Relaxed surfaces of Ag2Te2O7 (Imma)

Miller indices refer to the conventional cell with roughly a = 7.3 Å, b = 10.2 Å, c = 7.6 Å. A slab's termination, or an adsorbate's site, needn't be the most stable one. Unless it was free, the lattice is the bulk crystal's, which may come from another functional.

A (100) slab with O2H added as an adsorbate (Ag12HO44Te12), relaxed in RPBE with the first 38 atoms held:
69
Lattice="7.8063 0 0 0 10.5145 0 0 0 25.6372" pbc="T T F"
Te 5.817 7.886 6.081
O 4.617 6.451 6.235
O 4.617 9.321 6.235
O 3.366 1.164 6.342
O 3.366 4.093 6.342
Ag 4.671 2.629 6.823
Ag 0.188 0.428 7.671
O 5.609 0.983 7.732
O 5.609 4.275 7.732
Ag 0.188 4.829 7.671
Te 3.837 5.274 7.794
O 2.185 6.172 7.822
O 6.73 7.886 7.774
O 2.185 9.6 7.822
Te 3.837 10.497 7.794
O 1.22 2.629 7.943
O 4.564 6.509 9.241
O 4.564 9.263 9.241
O 3.382 1.229 9.369
O 3.382 4.028 9.369
Ag 1.895 7.886 9.549
Te 1.946 2.629 9.669
Te 5.94 7.886 9.699
Ag 5.862 2.629 9.964
O 7.3 6.528 10.021
O 7.3 9.244 10.021
O 0.578 1.23 10.116
O 0.578 4.028 10.116
O 6.105 0.774 11.569
O 2.678 2.629 11.569
O 6.105 4.483 11.569
Te 0.053 5.28 11.569
Ag 3.868 5.306 11.569
O 1.721 6.227 11.569
O 5.179 7.886 11.569
O 1.721 9.545 11.569
Te 0.053 10.492 11.569
Ag 3.868 10.466 11.569
O 0.562 1.239 13.017
O 0.56 4.016 13.014
O 7.282 6.503 13.083
O 7.329 9.2 13.066
Ag 5.921 2.622 13.219
Te 5.947 7.88 13.435
Te 1.94 2.628 13.465
Ag 1.898 7.954 13.555
O 3.319 1.19 13.732
O 3.348 4.005 13.801
O 4.518 6.534 13.772
O 4.642 9.314 13.879
O 1.15 2.654 15.196
O 2.109 6.242 15.174
Te 3.904 0.02 15.33
O 5.552 1.169 15.324
O 6.736 7.759 15.277
O 2.28 9.568 15.308
O 5.553 4.386 15.424
Ag 0.162 4.921 15.424
Te 3.816 5.436 15.365
Ag 0.51 0.743 16.055
Ag 4.567 2.747 16.267
O 3.296 1.231 16.713
O 4.48 6.74 16.678
O 3.299 4.237 16.791
H 1.426 8.688 16.926
O 4.754 9.489 16.861
Te 5.953 8.03 17.04
O 7.549 9.564 17.281
O 0.852 8.703 17.731

A (100) slab with O2H added as an adsorbate (Ag12HO44Te12), relaxed in RPBE with the first 38 atoms held:
69
Lattice="7.8063 0 0 0 10.5145 0 0 0 25.6372" pbc="T T F"
Te 5.817 7.886 6.081
O 4.617 6.451 6.235
O 4.617 9.321 6.235
O 3.366 1.164 6.342
O 3.366 4.093 6.342
Ag 4.671 2.629 6.823
Ag 0.188 0.428 7.671
O 5.609 0.983 7.732
O 5.609 4.275 7.732
Ag 0.188 4.829 7.671
Te 3.837 5.274 7.794
O 2.185 6.172 7.822
O 6.73 7.886 7.774
O 2.185 9.6 7.822
Te 3.837 10.497 7.794
O 1.22 2.629 7.943
O 4.564 6.509 9.241
O 4.564 9.263 9.241
O 3.382 1.229 9.369
O 3.382 4.028 9.369
Ag 1.895 7.886 9.549
Te 1.946 2.629 9.669
Te 5.94 7.886 9.699
Ag 5.862 2.629 9.964
O 7.3 6.528 10.021
O 7.3 9.244 10.021
O 0.578 1.23 10.116
O 0.578 4.028 10.116
O 6.105 0.774 11.569
O 2.678 2.629 11.569
O 6.105 4.483 11.569
Te 0.053 5.28 11.569
Ag 3.868 5.306 11.569
O 1.721 6.227 11.569
O 5.179 7.886 11.569
O 1.721 9.545 11.569
Te 0.053 10.492 11.569
Ag 3.868 10.466 11.569
O 0.567 1.231 13.023
O 0.559 4 12.991
O 7.267 6.491 13.096
O 7.331 9.186 13.065
Ag 5.937 2.603 13.228
Te 5.937 7.876 13.449
Te 1.943 2.62 13.458
Ag 1.856 8.01 13.608
O 3.328 1.197 13.746
O 4.486 6.524 13.712
O 3.388 3.989 13.774
O 4.641 9.33 13.869
O 1.972 6.161 14.995
O 1.19 2.709 15.187
Te 3.937 0.018 15.343
Te 3.708 5.447 15.288
O 6.685 7.767 15.321
O 5.54 1.201 15.374
Ag 0.048 4.916 15.361
O 2.313 9.584 15.353
O 5.495 4.484 15.491
Ag 0.868 0.812 16.314
Ag 4.526 2.797 16.28
O 4.123 6.944 16.465
O 3.31 1.228 16.747
O 3.227 4.285 16.763
O 4.893 9.508 16.881
Te 5.807 7.825 17.084
H 6.317 0.067 17.445
O 7.22 10.489 17.854
O 7.265 9.043 18.051
